Relaxed structures from a DFT study of these cases:
- Ag in place of one Si atom in the top plane of the Co/Si-terminated CoSi(100) surface
- Ag in place of one Si atom 0.6 Å below the Co/Si-terminated CoSi(100) surface
- Ag in place of one Si atom 3.0 Å below the Co/Si-terminated CoSi(100) surface
- Ag in place of one Si atom 4.4 Å below the Co/Si-terminated CoSi(100) surface

They can include metastable forms, forms that only their symmetry keeps from distorting, and reference structures, such as a clean host or a free molecule. Many lattices were held, and may come from another functional. Learned potentials proposed many of the starting structures, and made any amorphous part.

A slab (1 Ag, 40 Co and 39 Si atoms), relaxed in rev-vdW-DF2 with the first 24 atoms held:
80
Lattice="8.833 0 0 0 8.833 0 0 0 23.3" pbc="T T F"
Co 3.776 1.568 5.5
Co 8.193 1.568 5.5
Co 3.776 5.985 5.5
Co 8.193 5.985 5.5
Si 2.903 3.722 5.555
Si 7.319 3.722 5.555
Si 2.903 8.139 5.555
Si 7.319 8.139 5.555
Si 1.514 1.514 6.374
Si 5.93 1.514 6.374
Co 0.64 3.776 6.428
Co 5.056 3.776 6.428
Si 1.514 5.93 6.374
Si 5.93 5.93 6.374
Co 0.64 8.193 6.428
Co 5.056 8.193 6.428
Co 2.848 2.848 7.708
Co 7.265 2.848 7.708
Co 2.848 7.265 7.708
Co 7.265 7.265 7.708
Si 3.722 0.695 7.763
Si 8.139 0.695 7.763
Si 3.722 5.111 7.763
Si 8.139 5.111 7.763
Co 1.576 0.632 8.636
Co 5.994 0.632 8.632
Si 0.689 2.892 8.569
Si 5.104 2.893 8.565
Co 1.576 5.044 8.632
Co 5.994 5.046 8.631
Si 0.687 7.309 8.564
Si 5.105 7.309 8.564
Co 3.778 1.555 9.921
Co 8.197 1.557 9.923
Co 3.778 5.97 9.918
Co 8.196 5.969 9.918
Si 2.898 3.705 9.979
Si 7.325 3.708 9.974
Si 2.903 8.125 9.97
Si 7.32 8.127 9.973
Si 1.511 1.501 10.8
Si 5.931 1.501 10.785
Co 5.058 3.762 10.829
Si 1.512 5.912 10.783
Si 5.929 5.919 10.781
Co 0.638 8.173 10.829
Co 5.057 8.177 10.83
Co 0.642 3.75 10.854
Co 2.837 2.836 12.136
Co 7.251 2.836 12.122
Co 7.25 7.248 12.116
Co 2.835 7.253 12.113
Si 3.714 0.671 12.193
Si 8.154 0.683 12.201
Si 3.722 5.09 12.193
Si 8.14 5.078 12.189
Co 1.563 0.635 13.01
Co 6.008 0.63 12.995
Si 5.118 2.909 12.988
Co 1.574 5.071 13.002
Co 5.987 5.066 13.007
Si 0.683 7.305 12.982
Si 5.097 7.315 12.995
Si 0.729 2.865 13.085
Co 3.82 1.594 14.274
Co 8.106 1.553 14.314
Co 3.708 5.995 14.309
Co 8.11 5.974 14.295
Si 2.879 3.726 14.543
Si 7.305 3.726 14.53
Si 7.279 8.14 14.544
Si 2.871 8.191 14.526
Co 5.096 3.804 15.115
Co 0.642 3.897 15.122
Si 1.471 6.018 15.146
Co 0.623 8.112 15.081
Co 5.073 8.209 15.106
Si 5.921 1.589 15.153
Si 5.87 6.012 15.155
Ag 1.601 1.575 15.681

A slab (1 Ag, 40 Co and 39 Si atoms), relaxed in rev-vdW-DF2 with the first 24 atoms held:
80
Lattice="8.833 0 0 0 8.833 0 0 0 23.3" pbc="T T F"
Co 3.776 1.568 5.5
Co 8.193 1.568 5.5
Co 3.776 5.985 5.5
Co 8.193 5.985 5.5
Si 2.903 3.722 5.555
Si 7.319 3.722 5.555
Si 2.903 8.139 5.555
Si 7.319 8.139 5.555
Si 1.514 1.514 6.374
Si 5.93 1.514 6.374
Co 0.64 3.776 6.428
Co 5.056 3.776 6.428
Si 1.514 5.93 6.374
Si 5.93 5.93 6.374
Co 0.64 8.193 6.428
Co 5.056 8.193 6.428
Co 2.848 2.848 7.708
Co 7.265 2.848 7.708
Co 2.848 7.265 7.708
Co 7.265 7.265 7.708
Si 3.722 0.695 7.763
Si 8.139 0.695 7.763
Si 3.722 5.111 7.763
Si 8.139 5.111 7.763
Co 1.577 0.63 8.63
Co 5.993 0.629 8.635
Si 0.688 2.894 8.565
Si 5.106 2.894 8.564
Co 5.992 5.048 8.633
Co 1.576 5.05 8.631
Si 0.688 7.309 8.566
Si 5.104 7.308 8.567
Co 3.786 1.552 9.913
Co 8.195 1.556 9.919
Co 3.781 5.968 9.926
Co 8.198 5.969 9.919
Si 2.908 3.713 9.966
Si 7.318 3.708 9.979
Si 2.904 8.124 9.974
Si 7.32 8.125 9.973
Si 1.514 1.5 10.78
Si 5.927 1.504 10.792
Co 0.641 3.758 10.836
Co 5.058 3.761 10.831
Si 1.518 5.916 10.793
Si 5.925 5.918 10.791
Co 0.646 8.178 10.834
Co 5.051 8.176 10.837
Co 2.837 2.829 12.084
Co 7.243 2.833 12.13
Co 2.845 7.252 12.125
Co 7.256 7.258 12.114
Si 3.729 0.681 12.206
Si 8.143 0.678 12.184
Si 3.706 5.055 12.239
Si 8.147 5.091 12.188
Co 1.59 0.648 13.019
Co 5.99 0.638 13.008
Si 0.749 2.901 13.014
Si 5.053 2.905 13.015
Co 1.566 5.072 13.004
Co 5.998 5.07 13.005
Si 0.7 7.314 12.995
Si 5.106 7.301 13.001
Co 3.712 1.534 14.341
Co 8.145 1.539 14.296
Co 3.732 5.999 14.324
Co 8.158 6.002 14.295
Si 7.324 3.719 14.487
Si 2.898 8.141 14.544
Si 7.319 8.15 14.528
Co 0.587 3.788 15.054
Co 5.226 3.795 15.084
Si 1.504 5.969 15.143
Co 0.691 8.201 15.108
Co 5.106 8.21 15.114
Si 1.471 1.61 15.164
Si 5.89 1.583 15.151
Si 5.913 6.028 15.152
Ag 2.919 3.722 15.965

A slab (1 Ag, 40 Co and 39 Si atoms), relaxed in rev-vdW-DF2 with the first 24 atoms held:
80
Lattice="8.833 0 0 0 8.833 0 0 0 23.3" pbc="T T F"
Co 3.776 1.568 5.5
Co 8.193 1.568 5.5
Co 3.776 5.985 5.5
Co 8.193 5.985 5.5
Si 2.903 3.722 5.555
Si 7.319 3.722 5.555
Si 2.903 8.139 5.555
Si 7.319 8.139 5.555
Si 1.514 1.514 6.374
Si 5.93 1.514 6.374
Co 0.64 3.776 6.428
Co 5.056 3.776 6.428
Si 1.514 5.93 6.374
Si 5.93 5.93 6.374
Co 0.64 8.193 6.428
Co 5.056 8.193 6.428
Co 2.848 2.848 7.708
Co 7.265 2.848 7.708
Co 2.848 7.265 7.708
Co 7.265 7.265 7.708
Si 3.722 0.695 7.763
Si 8.139 0.695 7.763
Si 3.722 5.111 7.763
Si 8.139 5.111 7.763
Co 6.004 0.639 8.625
Si 0.691 2.894 8.58
Si 5.117 2.903 8.563
Co 1.574 5.047 8.629
Co 5.994 5.042 8.629
Si 0.694 7.319 8.575
Si 5.109 7.303 8.56
Co 1.582 0.636 8.652
Co 3.786 1.597 9.833
Co 8.204 1.564 9.933
Co 3.766 5.963 9.911
Co 8.186 5.972 9.914
Si 2.885 3.713 10.001
Si 7.298 3.699 9.989
Si 2.927 8.144 10.017
Si 7.33 8.128 9.972
Si 5.894 1.478 10.812
Si 1.483 5.915 10.778
Si 5.923 5.913 10.783
Co 5.133 8.108 10.75
Co 0.639 8.193 10.841
Si 1.545 1.522 10.855
Co 0.605 3.783 10.851
Co 5.045 3.762 10.856
Co 2.76 7.159 12.121
Co 7.24 7.256 12.133
Si 8.136 0.709 12.195
Co 7.201 2.854 12.152
Co 2.748 3.02 12.201
Si 3.704 5.106 12.219
Si 8.102 5.105 12.207
Ag 3.706 0.702 12.273
Si 0.623 2.941 13.048
Si 5.019 2.883 13.049
Co 5.954 5.081 13.032
Si 0.652 7.353 13.031
Si 5.076 7.365 12.973
Co 1.373 0.716 13.121
Co 6.113 0.662 13.087
Co 1.509 5.103 13.073
Co 8.098 6.019 14.324
Co 3.672 6.053 14.321
Co 8.078 1.636 14.388
Si 2.836 8.246 14.524
Co 3.634 1.686 14.604
Si 2.828 3.826 14.612
Si 7.248 3.789 14.573
Si 7.275 8.166 14.573
Co 5.044 3.871 15.143
Co 5.041 8.26 15.098
Si 5.84 1.659 15.201
Co 0.601 3.855 15.17
Si 1.427 6.06 15.203
Si 5.838 6.07 15.155
Co 0.614 8.237 15.183
Si 1.384 1.651 15.251

A slab (1 Ag, 40 Co and 39 Si atoms), relaxed in rev-vdW-DF2 with the first 24 atoms held:
80
Lattice="8.833 0 0 0 8.833 0 0 0 23.3" pbc="T T F"
Co 3.776 1.568 5.5
Co 8.193 1.568 5.5
Co 3.776 5.985 5.5
Co 8.193 5.985 5.5
Si 2.903 3.722 5.555
Si 7.319 3.722 5.555
Si 2.903 8.139 5.555
Si 7.319 8.139 5.555
Si 1.514 1.514 6.374
Si 5.93 1.514 6.374
Co 0.64 3.776 6.428
Co 5.056 3.776 6.428
Si 1.514 5.93 6.374
Si 5.93 5.93 6.374
Co 0.64 8.193 6.428
Co 5.056 8.193 6.428
Co 2.848 2.848 7.708
Co 7.265 2.848 7.708
Co 2.848 7.265 7.708
Co 7.265 7.265 7.708
Si 3.722 0.695 7.763
Si 8.139 0.695 7.763
Si 3.722 5.111 7.763
Si 8.139 5.111 7.763
Co 5.984 0.583 8.491
Co 1.573 0.61 8.611
Si 0.71 2.929 8.565
Si 5.111 2.865 8.615
Co 1.575 5.071 8.641
Si 0.678 7.321 8.576
Si 5.108 7.301 8.575
Co 6.004 5.035 8.651
Co 3.621 1.565 9.881
Co 8.328 1.602 9.887
Co 3.751 5.986 9.907
Co 8.193 6.009 9.933
Si 2.906 3.737 9.995
Si 7.326 3.705 10.039
Si 2.889 8.138 9.997
Si 7.286 8.189 9.999
Si 1.532 1.529 10.822
Ag 5.944 1.527 10.806
Si 1.511 5.959 10.807
Si 5.956 5.953 10.806
Co 0.665 3.811 10.864
Co 5.026 3.909 10.891
Co 5.008 8.039 10.853
Co 0.627 8.215 10.865
Si 3.791 0.708 12.177
Si 8.144 0.751 12.236
Co 2.87 2.875 12.166
Si 3.737 5.144 12.247
Si 8.178 5.155 12.239
Co 2.84 7.274 12.162
Co 7.281 7.296 12.169
Co 7.379 2.975 12.28
Co 1.624 0.689 13.046
Si 5.179 2.929 13.021
Si 0.704 7.374 13.042
Si 0.74 2.946 13.052
Co 1.602 5.12 13.065
Co 6.023 5.124 13.08
Si 5.131 7.351 13.054
Co 6.052 0.638 13.204
Co 3.781 1.601 14.326
Co 8.196 1.607 14.395
Co 3.757 6.02 14.366
Co 8.178 6.038 14.372
Si 2.943 3.766 14.548
Si 7.362 3.785 14.586
Si 2.931 8.195 14.559
Si 7.353 8.193 14.638
Si 1.532 1.637 15.201
Co 0.737 3.845 15.169
Co 5.131 3.83 15.159
Si 5.918 6.047 15.225
Si 1.509 6.063 15.208
Co 5.109 8.235 15.196
Co 0.725 8.26 15.162
Si 5.92 1.645 15.262
